Relaxed surfaces of Rb2Na3InO4 (Pnnm)

Miller indices refer to the conventional cell with roughly a = 9.8 Å, b = 9.9 Å, c = 7.6 Å. A slab's termination, or an adsorbate's site, needn't be the most stable one. Unless it was free, the lattice is the bulk crystal's, which may come from another functional.

A (011) slab (8 In, 24 Na, 32 O and 16 Rb atoms), relaxed in r2SCAN+rVV10:
80
Lattice="9.5363 0 0 0 12.2213 0 0 0 26.7092" pbc="T T F"
Na 6.992 0.702 8.047
Na 7.313 6.813 8.047
Na 0.087 3.884 8.206
Na 4.681 9.995 8.206
O 8.878 1.802 8.8
Rb 4.691 5.067 8.759
O 5.427 7.913 8.8
Rb 0.077 11.178 8.759
Rb 2.621 1.864 9.046
O 7.67 4.879 9.043
Rb 2.147 7.975 9.046
O 6.634 10.989 9.043
O 1.83 4.994 9.079
O 2.938 11.105 9.079
O 5.505 2.145 9.173
O 8.8 8.255 9.173
In 7.344 2.947 9.705
In 6.96 9.058 9.705
Na 4.935 0.033 9.875
Na 9.369 6.144 9.875
Na 0.138 1.623 10.991
Na 4.63 7.734 10.991
In 2.147 4.809 11.116
In 2.621 10.919 11.116
O 7.704 2.711 11.729
O 4.013 5.592 11.666
O 6.601 8.822 11.729
O 0.755 11.702 11.666
Rb 6.988 5.764 11.846
Rb 7.317 11.875 11.846
O 1.847 2.911 11.871
O 2.921 9.022 11.871
Rb 4.771 2.733 11.958
O 0.638 5.966 12.02
Rb 9.533 8.844 11.958
O 4.13 12.077 12.02
Na 2.232 0.955 12.837
Na 9.386 3.89 12.764
Na 2.536 7.065 12.837
Na 4.918 10.001 12.764
Na 7.305 2.308 13.872
Na 4.618 5.483 13.946
Na 7 8.419 13.872
Na 0.15 11.594 13.946
O 5.406 3.407 14.69
O 8.899 9.518 14.69
O 7.69 0.351 14.838
Rb 4.765 0.53 14.751
O 6.615 6.462 14.838
Rb 0.003 6.64 14.751
Rb 2.22 3.609 14.863
Rb 2.548 9.72 14.863
O 1.833 0.551 14.98
O 8.781 3.782 15.043
O 2.936 6.662 14.98
O 5.524 9.892 15.043
In 6.915 4.565 15.594
In 7.389 10.675 15.594
Na 9.398 1.64 15.718
Na 4.906 7.75 15.718
Na 4.601 3.229 16.834
Na 0.167 9.34 16.834
In 2.192 0.315 17.004
In 2.576 6.426 17.004
O 4.031 1.118 17.536
O 0.737 7.229 17.536
O 6.598 4.379 17.63
O 7.706 10.49 17.63
Rb 6.916 1.398 17.663
O 2.902 4.495 17.666
Rb 7.389 7.509 17.663
O 1.866 10.605 17.666
O 0.659 1.46 17.909
O 4.11 7.571 17.909
Rb 9.459 4.306 17.951
Rb 4.845 10.417 17.951
Na 4.855 5.489 18.503
Na 9.45 11.6 18.503
Na 2.544 2.56 18.662
Na 2.224 8.671 18.662

A (001) slab (8 In, 24 Na, 32 O and 16 Rb atoms), relaxed in r2SCAN+rVV10:
80
Lattice="9.5363 0 0 0 9.7271 0 0 0 30.7702" pbc="T T F"
Rb 0 0 7.863
Na 4.77 1.372 8.062
Na 4.766 8.355 8.062
O 6.623 0.14 8.293
O 2.914 9.587 8.293
O 4.071 2.598 9.839
Na 2.192 3.888 9.817
Na 7.344 5.84 9.817
O 5.465 7.129 9.839
In 2.583 1.106 9.898
O 0.737 2.072 9.911
O 8.8 7.655 9.911
In 6.953 8.621 9.898
Rb 7.394 2.269 9.986
Rb 2.142 7.458 9.986
Rb 4.768 4.864 11.44
O 2.929 0.145 11.697
Na 4.916 1.431 11.701
Na 0.183 3.424 11.704
O 7.703 4.69 11.696
O 1.834 5.037 11.696
Na 9.354 6.304 11.704
Na 4.621 8.296 11.701
O 6.607 9.582 11.697
Rb 0 0 11.847
O 8.911 2.234 13.537
Rb 2.544 2.478 13.544
O 5.526 2.72 13.534
In 7.382 3.675 13.482
In 2.154 6.052 13.482
O 4.011 7.007 13.534
Rb 6.992 7.249 13.544
O 0.626 7.493 13.537
Na 7.007 0.855 13.609
Na 2.529 8.872 13.609
O 7.694 4.764 15.205
O 1.842 4.963 15.205
Rb 0 0 15.376
Na 4.904 1.435 15.404
Na 0.135 3.428 15.367
Rb 4.768 4.864 15.394
Na 9.401 6.299 15.367
Na 4.633 8.292 15.404
O 2.926 0.099 15.565
O 6.61 9.628 15.565
O 0.758 2.144 17.236
Rb 7.312 2.385 17.226
O 4.142 2.629 17.233
Na 2.239 4.009 17.162
Na 7.297 5.719 17.162
O 5.394 7.098 17.233
Rb 2.224 7.342 17.226
O 8.779 7.584 17.236
In 2.614 1.189 17.289
In 6.922 8.538 17.289
Rb 4.768 4.864 18.923
O 2.935 0.173 19.075
Na 4.951 1.44 19.066
Na 0.147 3.432 19.069
O 7.697 4.719 19.074
O 1.839 5.008 19.074
Na 9.389 6.295 19.069
Na 4.585 8.287 19.066
O 6.602 9.554 19.075
Rb 0 0 19.33
Rb 2.626 2.595 20.784
Rb 6.91 7.133 20.784
O 8.839 2.266 20.931
O 5.505 2.792 20.859
In 7.352 3.757 20.872
In 2.185 5.97 20.872
O 4.032 6.936 20.859
O 0.697 7.461 20.931
Na 6.961 0.976 20.953
Na 2.576 8.751 20.953
O 1.854 4.724 22.477
O 7.682 5.003 22.477
Na 0.002 3.491 22.708
Na 9.534 6.236 22.708
Rb 4.768 4.864 22.907

A (111) slab (12 In, 36 Na, 48 O and 24 Rb atoms), relaxed in r2SCAN+rVV10 with the first 52 atoms held:
120
Lattice="12.07 0 0 4.5355 11.3486 0 0 0 31.1882" pbc="T T F"
Na 3.996 0.179 12.483
O 1.885 3.894 12.645
Na 12.573 5.745 12.663
Rb 0.995 0.966 12.97
Rb 7.03 1.097 13.048
O 10.056 9.766 12.961
Rb 3.503 6.545 13.129
Rb 9.538 6.675 13.208
O 5.013 9.224 13.217
Na 10.031 1.896 13.515
O 8.649 3.747 13.533
Na 6.538 7.462 13.694
Rb 12.458 8.757 14.317
Rb 4.111 3.053 14.366
O 14.036 11.189 14.529
O 5.882 5.448 14.624
Na 13.082 3.795 14.685
O 3.466 0.249 14.774
Na 15.556 9.387 14.822
In 9.216 9.883 14.844
O 11.917 5.87 14.878
Na 6.265 10.023 14.987
In 7.353 4.047 15.113
Na 10.303 4.239 15.17
O 11.556 2.301 15.295
O 7.919 8.347 15.321
O 6.512 2.329 15.893
O 14.684 7.632 15.867
Na 7.765 0.391 16.018
In 10.715 0.583 16.075
Na 4.268 5.956 16.201
In 13.388 6.095 16.344
O 10.687 10.108 16.311
O 2.533 4.382 16.414
Na 7.047 6.592 16.366
Na 4.986 0.836 16.503
O 4.652 10.531 16.565
O 8.568 4.79 16.659
Rb 1.887 1.577 16.822
Rb 10.146 7.222 16.871
Na 3.996 8.516 17.494
O 9.419 0.883 17.655
Na 8.037 2.734 17.673
O 5.521 6.754 17.971
Rb 13.065 9.304 17.98
Rb 11.038 3.534 18.14
Rb 7.03 9.434 18.059
Rb 5.003 3.664 18.218
O 12.547 6.213 18.228
O 4.114 0.736 18.543
Na 10.031 10.233 18.525
Na 2.002 4.451 18.705
Rb 9.145 2.71 7.041
Rb 14.982 9.114 7.663
O 9.666 0.374 8.127
O 13.48 7.026 8.56
Na 2.291 4.976 8.666
Na 12.02 10.137 8.815
Rb 0.364 0.436 9.212
Rb 8.925 6.237 9.346
O 2.043 2.848 9.51
O 8.284 3.209 9.549
O 10.605 8.513 9.632
Na 5.487 6.826 9.732
Na 3.372 1.063 9.838
O 4.489 8.875 9.849
In 9.203 1.332 9.906
In 12.046 7.078 10.038
Na 6.387 2.026 10.066
Na 14.908 7.367 10.291
O 3.994 5.396 10.403
O 7.643 0.179 10.58
Na 12.285 3.451 10.792
O 11.073 5.428 10.872
O 7.099 10.748 10.938
Na 8.851 9.105 10.978
In 3.196 3.621 11.08
O 10.738 1.708 11.255
O 7.121 7.399 11.302
In 5.907 9.135 11.342
Na 9.603 3.813 11.424
O 4.67 2.196 11.47
Na 11.577 9.564 11.451
O 13.154 7.808 11.706
Rb 6.475 4.658 11.821
Rb 14.718 10.196 11.867
Rb 7.886 5.782 19.321
Rb 16.129 11.32 19.368
O 9.45 8.17 19.482
O 1.328 2.435 19.719
Na 11.026 6.414 19.737
Na 8.465 0.817 19.764
In 4.627 6.843 19.846
O 7.33 2.923 19.933
O 15.482 8.58 19.886
In 2.802 1.009 20.108
O 3.435 5.231 20.25
Na 13.752 6.874 20.21
O 11.531 10.551 20.317
Na 5.783 1.179 20.396
O 10.425 4.451 20.608
O 6.539 10.583 20.785
Na 7.696 8.611 20.897
Na 11.681 2.604 21.122
In 10.557 8.901 21.15
In 8.865 3.298 21.282
Na 2.626 3.567 21.35
O 6.045 7.104 21.339
Na 5.046 9.153 21.456
O 9.784 1.421 21.639
O 11.998 7.466 21.556
O 3.955 1.783 21.678
Rb 13.678 9.741 21.842
Rb 5.635 4.194 21.976
Na 10.583 5.842 22.373
Na 8.242 11.002 22.523
O 9.123 8.952 22.629
O 8.403 4.256 23.061
Rb 7.621 6.865 23.525
Rb 8.923 1.92 24.148

A (010) slab (8 In, 24 Na, 32 O and 16 Rb atoms), relaxed in r2SCAN+rVV10:
80
Lattice="7.3988 0 0 0 9.5363 0 0 0 35.8308" pbc="T T F"
Rb 3.699 2.118 8.171
O 3.699 5.324 8.173
O 3.699 9.085 8.924
Na 1.977 4.827 9.335
Na 5.422 4.827 9.335
In 3.699 7.073 9.27
Na 0 2.504 9.998
O 1.957 2.932 10.649
O 5.442 2.932 10.649
O 2.064 6.67 10.615
O 5.335 6.67 10.615
Rb 1.787 9.445 10.697
Rb 5.612 9.445 10.697
Na 0 6.982 11.345
In 3.699 2.612 11.753
Na 1.873 4.952 12.109
Na 5.526 4.952 12.109
O 3.699 0.787 12.755
Rb 3.699 7.294 12.865
O 0 8.942 12.866
O 3.699 4.085 13.237
Rb 0 2.511 13.267
O 0 5.478 13.336
Na 1.871 0.115 14.067
Na 5.528 0.115 14.067
In 0 7.365 14.24
Na 3.699 2.226 14.641
O 1.727 7.658 15.343
O 5.672 7.658 15.343
Rb 1.905 4.749 15.496
Rb 5.494 4.749 15.496
O 1.736 1.816 15.638
O 5.663 1.816 15.638
Na 3.699 7.266 16.264
In 0 2.105 16.732
Na 1.841 9.336 16.916
Na 5.558 9.336 16.916
O 0 3.972 17.667
O 3.699 5.338 17.673
Rb 0 6.966 17.835
Rb 3.699 2.198 17.996
O 0 0.57 18.158
O 3.699 8.74 18.164
Na 1.859 4.568 18.914
Na 5.54 4.568 18.914
In 3.699 6.873 19.099
Na 0 2.498 19.567
O 1.964 6.584 20.193
O 5.435 6.584 20.193
Rb 1.795 9.517 20.335
Rb 5.604 9.517 20.335
O 1.972 2.89 20.488
O 5.426 2.89 20.488
Na 0 6.994 21.19
In 3.699 2.597 21.591
Na 1.829 4.883 21.763
Na 5.57 4.883 21.763
O 3.699 0.71 22.495
Rb 3.699 7.279 22.564
O 0 8.854 22.594
Rb 0 2.526 22.966
O 3.699 4.174 22.965
O 0 5.555 23.076
Na 1.826 0.184 23.722
Na 5.572 0.184 23.722
In 0 7.38 24.078
Na 3.699 2.214 24.486
Rb 1.912 4.677 25.134
Rb 5.486 4.677 25.134
O 1.635 1.902 25.216
O 5.763 1.902 25.216
O 1.742 7.7 25.182
O 5.657 7.7 25.182
Na 3.699 7.272 25.833
Na 1.723 0.059 26.496
Na 5.676 0.059 26.496
In 0 2.305 26.561
O 0 4.317 26.907
O 0 0.556 27.657
Rb 0 6.886 27.66

A (011) slab (12 In, 36 Na, 48 O and 24 Rb atoms), relaxed in r2SCAN+rVV10 with the first 48 atoms held:
120
Lattice="9.5363 0 0 0 12.2213 0 0 0 32.598" pbc="T T F"
Na 9.364 3.89 12.747
Na 4.941 10.001 12.747
Na 2.254 0.995 12.87
Na 2.514 7.105 12.87
Na 7.283 2.268 13.839
Na 7.022 8.379 13.839
Na 4.596 5.483 13.962
Na 0.172 11.594 13.962
O 5.359 3.377 14.683
O 8.946 9.488 14.683
O 7.697 0.315 14.812
Rb 4.768 0.533 14.798
O 6.608 6.425 14.812
Rb 0 6.644 14.798
Rb 2.232 3.627 14.873
Rb 2.536 9.738 14.873
O 1.839 0.579 15.012
O 8.758 3.763 14.976
O 2.929 6.689 15.012
O 5.547 9.874 14.976
In 6.896 4.518 15.55
In 7.409 10.628 15.55
Na 9.364 1.649 15.694
Na 4.941 7.76 15.694
Na 4.596 3.245 16.904
Na 0.172 9.356 16.904
In 2.128 0.376 17.048
In 2.64 6.487 17.048
O 3.99 1.131 17.622
O 6.608 4.315 17.586
O 0.779 7.242 17.622
O 7.697 10.426 17.586
Rb 7 1.267 17.725
Rb 7.304 7.377 17.725
Rb 0 4.361 17.8
O 2.929 4.579 17.787
Rb 4.768 10.471 17.8
O 1.839 10.69 17.787
O 0.59 1.517 17.915
O 4.178 7.628 17.915
Na 4.941 5.522 18.636
Na 9.364 11.632 18.636
Na 2.514 2.626 18.759
Na 2.254 8.737 18.759
Na 7.022 3.899 19.728
Na 7.283 10.01 19.728
Na 4.596 1.004 19.851
Na 0.172 7.114 19.851
Na 6.992 0.709 8.038
Na 7.312 6.82 8.038
Na 0.092 3.907 8.214
Na 4.676 10.018 8.214
O 8.884 1.815 8.791
Rb 4.683 5.084 8.759
O 5.42 7.925 8.791
Rb 0.085 11.195 8.759
Rb 2.616 1.886 9.042
O 7.671 4.892 9.045
Rb 2.152 7.997 9.042
O 6.633 11.003 9.045
O 1.829 5.02 9.096
O 2.939 11.131 9.096
O 5.502 2.16 9.153
O 8.803 8.271 9.153
In 7.343 2.954 9.69
In 6.961 9.065 9.69
Na 4.941 0.054 9.885
Na 9.363 6.165 9.885
Na 0.141 1.633 10.996
Na 4.627 7.743 10.996
In 2.141 4.836 11.136
In 2.627 10.946 11.136
O 7.691 2.705 11.712
O 4.004 5.612 11.691
O 6.613 8.815 11.712
O 0.764 11.723 11.691
Rb 6.973 5.758 11.843
Rb 7.332 11.868 11.843
Rb 4.765 2.746 11.943
O 1.843 2.932 11.879
Rb 0.003 8.857 11.943
O 2.926 9.043 11.879
O 0.628 5.987 12.041
O 4.14 12.098 12.041
O 8.908 5.017 20.557
O 5.396 11.128 20.557
O 6.611 1.962 20.719
Rb 9.533 2.148 20.655
O 7.694 8.073 20.719
Rb 4.771 8.259 20.655
Rb 2.563 5.247 20.755
Rb 2.205 11.358 20.755
O 2.923 2.19 20.886
O 5.532 5.393 20.907
O 1.845 8.3 20.886
O 8.772 11.503 20.907
In 6.909 0.058 21.463
In 7.396 6.169 21.463
Na 4.909 3.261 21.602
Na 9.395 9.372 21.602
Na 0.173 4.84 22.713
Na 4.595 10.95 22.713
In 2.575 1.94 22.909
In 2.193 8.05 22.909
O 0.734 2.734 23.445
O 4.034 8.845 23.445
O 7.707 5.985 23.502
O 6.598 12.095 23.502
O 2.903 0.002 23.553
Rb 7.384 3.008 23.556
O 1.865 6.112 23.553
Rb 6.92 9.119 23.556
O 4.116 3.079 23.807
Rb 4.853 5.92 23.839
O 0.652 9.19 23.807
Rb 9.451 12.031 23.839
Na 4.86 0.987 24.384
Na 9.444 7.098 24.384
Na 2.224 4.185 24.56
Na 2.544 10.296 24.56

A (100) slab (8 In, 24 Na, 32 O and 16 Rb atoms), relaxed in r2SCAN+rVV10:
80
Lattice="7.3988 0 0 0 9.7271 0 0 0 34.712" pbc="T T F"
Na 3.699 3.71 8.01
Rb 3.699 7.131 8.031
O 1.886 5.109 8.354
O 5.513 5.109 8.354
In 0 5.757 8.4
O 3.699 2.148 9.611
O 0 7.389 9.627
Na 1.808 3.355 10.003
Na 5.591 3.355 10.003
Rb 1.809 0.119 10.082
Rb 5.59 0.119 10.082
Na 1.897 6.351 10.485
Na 5.502 6.351 10.485
O 0 2.195 10.873
O 3.699 7.608 10.914
O 1.722 4.748 12.052
O 5.677 4.748 12.052
Rb 3.699 2.398 12.388
In 0 3.653 12.368
Na 3.699 5.663 12.492
Na 0 0.815 12.723
Rb 0 7.255 12.786
In 3.699 8.534 12.796
O 1.948 9.572 13.096
O 5.451 9.572 13.096
O 0 2.71 14.232
O 3.699 7.092 14.333
Na 1.875 1.46 14.772
Na 5.524 1.46 14.772
Rb 1.892 4.89 14.988
Rb 5.507 4.89 14.988
Na 1.87 8.322 15.131
Na 5.529 8.322 15.131
O 3.699 2.711 15.581
O 0 7.074 15.741
O 1.961 0.194 16.797
O 5.437 0.194 16.797
In 3.699 1.269 17.102
Rb 0 2.532 17.175
Na 0 8.957 17.198
Na 3.699 4.093 17.514
Rb 3.699 7.395 17.537
In 0 6.133 17.61
O 1.738 5.057 17.915
O 5.661 5.057 17.915
O 3.699 2.21 18.971
O 0 7.575 19.131
Na 1.829 3.459 19.581
Na 5.57 3.459 19.581
Rb 1.807 0.026 19.724
Rb 5.591 0.026 19.724
Na 1.824 6.324 19.94
Na 5.574 6.324 19.94
O 0 2.228 20.379
O 3.699 7.574 20.48
O 1.752 4.709 21.616
O 5.647 4.709 21.616
Rb 3.699 2.391 21.926
In 0 3.671 21.916
Na 3.699 5.679 21.989
Na 0 0.799 22.22
Rb 0 7.262 22.324
In 3.699 8.517 22.344
O 1.977 9.612 22.66
O 5.422 9.612 22.66
O 0 2.744 23.798
O 3.699 7.059 23.839
Na 1.802 1.487 24.227
Na 5.597 1.487 24.227
Rb 1.89 4.982 24.63
Rb 5.508 4.982 24.63
Na 1.891 8.219 24.709
Na 5.508 8.219 24.709
O 3.699 2.526 25.085
O 0 7.012 25.101
In 3.699 0.893 26.312
O 1.814 0.245 26.358
O 5.585 0.245 26.358
Rb 0 2.267 26.681
Na 0 8.574 26.702

A (110) slab (8 In, 24 Na, 32 O and 16 Rb atoms), relaxed in r2SCAN+rVV10:
80
Lattice="7.3988 0 0 0 13.622 0 0 0 29.1962" pbc="T T F"
Rb 0 13.205 8.103
In 3.699 5.716 8.676
Na 1.837 8.951 8.729
Na 5.562 8.951 8.729
Na 3.699 12.393 8.701
Na 2.033 2.38 8.95
Na 5.366 2.38 8.95
O 2.085 4.641 9.107
O 5.314 4.641 9.107
O 3.699 7.705 9.054
O 1.736 11.27 9.214
O 5.662 11.27 9.214
O 3.699 0.949 9.31
Na 0 4.379 9.706
O 0 1.956 10.092
O 0 8.651 10.134
In 0 10.729 10.227
Rb 3.699 10.004 11.136
Rb 1.744 6.655 11.249
Rb 5.655 6.655 11.249
Rb 1.919 13.483 11.184
Rb 5.48 13.483 11.184
Rb 3.699 3.393 11.355
In 0 2.609 12.093
O 0 11.372 12.204
O 0 4.695 12.251
Na 0 9.004 12.484
O 1.706 2.034 13.138
O 5.693 2.034 13.138
O 3.699 12.331 13.153
O 3.699 5.638 13.303
O 1.962 8.602 13.406
O 5.437 8.602 13.406
Na 3.699 1.069 13.536
Na 1.862 10.912 13.486
Na 5.537 10.912 13.486
Na 1.804 4.335 13.731
Na 5.595 4.335 13.731
In 3.699 7.626 13.944
Rb 0 13.384 14.334
Rb 0 6.644 14.862
In 3.699 12.402 15.252
Na 1.804 2.071 15.465
Na 5.595 2.071 15.465
Na 3.699 5.337 15.66
Na 1.862 9.116 15.711
Na 5.537 9.116 15.711
O 1.962 11.426 15.79
O 5.437 11.426 15.79
O 3.699 0.768 15.894
O 3.699 7.697 16.043
O 1.706 4.372 16.058
O 5.693 4.372 16.058
Na 0 11.024 16.713
O 0 1.711 16.945
O 0 8.657 16.992
In 0 3.797 17.103
Rb 3.699 3.013 17.841
Rb 1.744 13.374 17.947
Rb 5.655 13.374 17.947
Rb 1.919 6.545 18.013
Rb 5.48 6.545 18.013
Rb 3.699 10.024 18.06
In 0 9.299 18.97
O 0 4.45 19.104
O 0 11.377 19.062
Na 0 2.027 19.49
O 3.699 5.457 19.886
O 1.736 8.758 19.983
O 5.662 8.758 19.983
O 2.085 1.765 20.089
O 5.314 1.765 20.089
O 3.699 12.324 20.142
Na 2.033 4.026 20.246
Na 5.366 4.026 20.246
In 3.699 0.69 20.52
Na 3.699 7.635 20.495
Na 1.837 11.077 20.467
Na 5.562 11.077 20.467
Rb 0 6.823 21.093

A (310) slab (16 In, 48 Na, 64 O and 32 Rb atoms), relaxed in r2SCAN+rVV10:
160
Lattice="7.3988 0 0 0 30.7001 0 0 0 27.8024" pbc="T T F"
Rb 3.699 21.593 8.048
Na 1.942 27.746 8.289
Na 5.457 27.746 8.289
Na 1.893 12.185 8.4
Na 5.506 12.185 8.4
Na 0 4.792 8.478
O 3.699 26.415 8.477
O 3.699 10.984 8.629
Na 3.699 18.38 8.631
In 0 20.314 8.65
O 1.841 19.538 8.849
O 5.558 19.538 8.849
Rb 0 16.513 9.003
Rb 0 1.22 9.08
Rb 1.854 8.938 9.14
Rb 5.545 8.938 9.14
O 1.799 3.621 9.248
O 5.6 3.621 9.248
Rb 1.793 24.669 9.207
Rb 5.606 24.669 9.207
O 1.874 14.43 9.301
O 5.525 14.43 9.301
O 0 26.864 9.314
O 0 11.359 9.412
In 3.699 15.183 9.439
In 3.699 3.148 9.506
O 0 6.755 9.549
O 0 22.16 9.479
Na 3.699 30.636 9.727
O 1.737 29.628 9.753
O 5.662 29.628 9.753
Na 0 13.512 10.125
Na 1.883 5.816 10.247
Na 5.515 5.816 10.247
In 0 28.677 10.34
O 3.699 16.984 10.415
Na 1.873 21.377 10.593
Na 5.526 21.377 10.593
O 3.699 22.667 10.628
O 3.699 7.095 10.728
Rb 3.699 27.53 10.893
Na 1.92 18.358 10.965
Na 5.479 18.358 10.965
O 3.699 1.865 11.135
Rb 3.699 11.94 11.078
Na 1.644 3.092 11.538
Na 5.755 3.092 11.538
In 0 10.988 11.454
Na 0 26.059 11.505
Na 3.699 9.018 11.952
O 0 17.441 11.975
O 1.727 10.086 12.133
O 5.672 10.086 12.133
Rb 0 7.526 12.158
In 3.699 24.118 12.152
O 1.933 25.183 12.188
O 5.466 25.183 12.188
Rb 1.79 15.088 12.347
Rb 5.609 15.088 12.347
O 0 12.91 12.385
O 0 28.28 12.411
O 1.772 20.166 12.474
O 5.627 20.166 12.474
Rb 0 22.943 12.548
Rb 1.879 30.584 12.466
Rb 5.52 30.584 12.466
In 3.699 6.211 12.6
O 0 2.106 12.709
O 1.995 5.034 12.725
O 5.404 5.034 12.725
Na 3.699 21.257 12.686
In 0 19.267 13.042
Na 1.874 27.221 13.323
Na 5.525 27.221 13.323
Na 0 4.38 13.436
Na 1.826 11.968 13.604
Na 5.573 11.968 13.604
O 3.699 13.404 13.724
O 3.699 28.659 13.786
Rb 3.699 2.962 13.915
Rb 3.699 18.133 13.888
O 3.699 23.136 14.017
O 3.699 7.691 14.079
Na 1.826 9.126 14.198
Na 5.573 9.126 14.198
Na 0 16.715 14.367
Na 1.874 24.574 14.48
Na 5.525 24.574 14.48
In 0 1.827 14.76
O 1.995 16.061 15.078
O 5.404 16.061 15.078
O 0 18.989 15.093
Na 3.699 30.538 15.117
In 3.699 14.884 15.202
O 1.772 0.929 15.329
O 5.627 0.929 15.329
Rb 1.879 21.211 15.337
Rb 5.52 21.211 15.337
Rb 0 28.852 15.255
O 0 8.185 15.418
O 0 23.515 15.391
Rb 1.79 6.007 15.455
Rb 5.609 6.007 15.455
Rb 0 13.569 15.645
O 1.933 26.612 15.615
O 5.466 26.612 15.615
O 1.727 11.009 15.67
O 5.672 11.009 15.67
In 3.699 27.677 15.65
O 0 3.653 15.828
Na 3.699 12.077 15.85
In 0 10.107 16.348
Na 1.644 18.003 16.264
Na 5.755 18.003 16.264
Na 0 25.736 16.297
Rb 3.699 9.155 16.724
O 3.699 19.23 16.667
Na 1.92 2.737 16.838
Na 5.479 2.737 16.838
Rb 3.699 24.265 16.909
O 3.699 14 17.074
O 3.699 29.128 17.175
Na 1.873 30.418 17.209
Na 5.526 30.418 17.209
O 3.699 4.111 17.387
In 0 23.118 17.462
Na 1.883 15.279 17.555
Na 5.515 15.279 17.555
Na 0 7.583 17.678
O 1.737 22.167 18.049
O 5.662 22.167 18.049
Na 3.699 21.159 18.075
O 0 14.34 18.254
In 3.699 17.947 18.297
O 0 29.635 18.324
In 3.699 5.912 18.364
O 0 9.736 18.39
O 1.874 6.665 18.502
O 5.525 6.665 18.502
O 0 24.931 18.488
O 1.799 17.474 18.555
O 5.6 17.474 18.555
Rb 1.793 27.126 18.595
Rb 5.606 27.126 18.595
Rb 1.854 12.157 18.663
Rb 5.545 12.157 18.663
Rb 0 19.875 18.723
Rb 0 4.582 18.799
O 1.841 1.557 18.953
O 5.558 1.557 18.953
In 0 0.781 19.152
Na 3.699 2.715 19.171
O 3.699 10.111 19.173
Na 0 16.303 19.325
O 3.699 25.38 19.326
Na 1.893 8.91 19.403
Na 5.506 8.91 19.403
Na 1.942 24.049 19.513
Na 5.457 24.049 19.513
Rb 3.699 30.202 19.754

A (110) slab (8 In, 24 Na, 32 O and 16 Rb atoms), relaxed in r2SCAN+rVV10:
80
Lattice="7.3988 0 0 0 13.622 0 0 0 29.5193" pbc="T T F"
Rb 5.659 12.946 8.055
Rb 3.804 3.515 8.22
Rb 5.776 6.668 8.156
O 7.205 4.667 9.142
O 7.327 11.403 9.161
Na 0.063 9.238 9.299
In 0.025 2.672 9.353
Na 2.098 10.936 9.593
O 5.619 1.917 9.717
O 1.927 2.298 9.756
O 3.803 5.672 9.93
O 3.818 12.305 9.969
Na 3.621 0.885 10.159
O 5.576 8.423 10.195
O 1.944 8.62 10.187
Na 1.814 4.737 10.316
Na 5.449 10.737 10.259
Na 5.508 4.456 10.641
In 3.69 7.666 10.609
Rb 0.181 13.046 11.23
Rb 0.076 6.831 11.607
In 3.709 12.329 12.044
Na 5.545 1.914 12.205
Na 1.922 2.164 12.153
Na 3.636 5.376 12.4
Na 1.889 9.219 12.418
Na 5.532 9.051 12.535
O 3.662 0.74 12.58
O 1.61 4.482 12.603
O 5.418 11.33 12.644
O 3.676 7.662 12.736
O 5.528 4.267 12.825
O 2.021 11.432 12.803
O 0.057 1.736 13.526
Na 7.395 10.976 13.601
In 7.362 3.823 13.67
O 0.004 8.626 13.858
Rb 3.712 2.934 14.688
Rb 1.902 6.579 14.741
Rb 1.805 13.414 14.747
Rb 5.497 6.503 14.779
Rb 3.686 10.149 14.831
Rb 5.594 13.29 14.773
O 7.395 4.456 15.661
In 0.037 9.259 15.849
Na 0.004 2.106 15.918
O 7.342 11.346 15.993
O 5.378 1.65 16.716
O 1.871 8.815 16.695
O 3.723 5.42 16.783
O 1.981 1.752 16.875
O 5.789 8.6 16.916
O 3.737 12.342 16.94
Na 1.867 4.031 16.985
Na 5.51 3.863 17.101
Na 3.763 7.706 17.119
Na 1.854 11.169 17.314
Na 5.477 10.918 17.366
In 3.69 0.753 17.475
Rb 7.323 6.251 17.912
Rb 7.218 0.037 18.29
In 3.709 5.417 18.911
Na 1.891 8.626 18.879
Na 5.584 8.346 19.203
Na 1.95 2.345 19.26
O 5.455 4.462 19.333
O 1.823 4.659 19.324
Na 3.778 12.198 19.36
O 3.58 0.777 19.55
O 3.596 7.41 19.589
O 5.472 10.784 19.763
O 1.78 11.165 19.802
Na 5.3 2.146 19.926
Na 7.336 3.844 20.22
In 7.374 10.41 20.167
O 0.072 1.679 20.359
O 0.194 8.415 20.377
Rb 3.594 9.567 21.299
Rb 1.623 6.414 21.363
Rb 1.739 0.136 21.464
